Relaxed crystal structures

CoZn (Pm-3m), no spin, relaxed in r2SCAN:
{"group": "Pm-3m", "cell": {"a": 2.834}, "sites": [["Co", "1a", 0, 0, 0], ["Zn", "1b", 0.5, 0.5, 0.5]]}

CoCu (P-3m1), relaxed in r2SCAN:
{"group": "P-3m1", "cell": {"a": 2.493, "c": 12.374}, "sites": [["Co", "1a", 0, 0, 0], ["Co", "2d", "1/3", "2/3", 0.1616], ["Cu", "2d", "1/3", "2/3", 0.6688], ["Cu", "1b", 0, 0, 0.5]]}

CoGa (R-3m), relaxed in r2SCAN:
{"group": "R-3m", "cell": {"a": 8.013, "c": 19.627}, "sites": [["Co", "3b", 0, 0, 0.5], ["Co", "6c", 0, 0, 0.1251], ["Co", "18h", 0.8361, 0.1639, 0.0425], ["Co", "18h", 0.8308, 0.1692, 0.5401], ["Ga", "3a", 0, 0, 0], ["Ga", "6c", 0, 0, 0.255], ["Ga", "9d", 0.5, 0, 0.5], ["Ga", "9e", 0.5, 0, 0], ["Ga", "18h", 0.1755, 0.8245, 0.0823]]}

CoGa (R-3), relaxed in r2SCAN:
{"group": "R-3", "cell": {"a": 10.553, "c": 9.828}, "sites": [["Co", "3a", 0, 0, 0], ["Co", "18f", 0.1952, 0.9514, 0.9238], ["Co", "18f", 0.1931, 0.9498, 0.4224], ["Ga", "3b", 0, 0, 0.5], ["Ga", "18f", 0.1786, 0.9558, 0.1692], ["Ga", "18f", 0.1832, 0.9546, 0.6701]]}

CoGa (P-31m), relaxed in r2SCAN:
{"group": "P-31m", "cell": {"a": 6.949, "c": 9.836}, "sites": [["Co", "1a", 0, 0, 0], ["Co", "6k", 0.3367, 0, 0.9202], ["Co", "6k", 0.3354, 0, 0.4198], ["Co", "4h", "1/3", "2/3", 0.251], ["Ga", "1b", 0, 0, 0.5], ["Ga", "6k", 0.3155, 0, 0.1694], ["Ga", "6k", 0.325, 0, 0.6699], ["Ga", "2c", "1/3", "2/3", 0], ["Ga", "2d", "1/3", "2/3", 0.5]]}
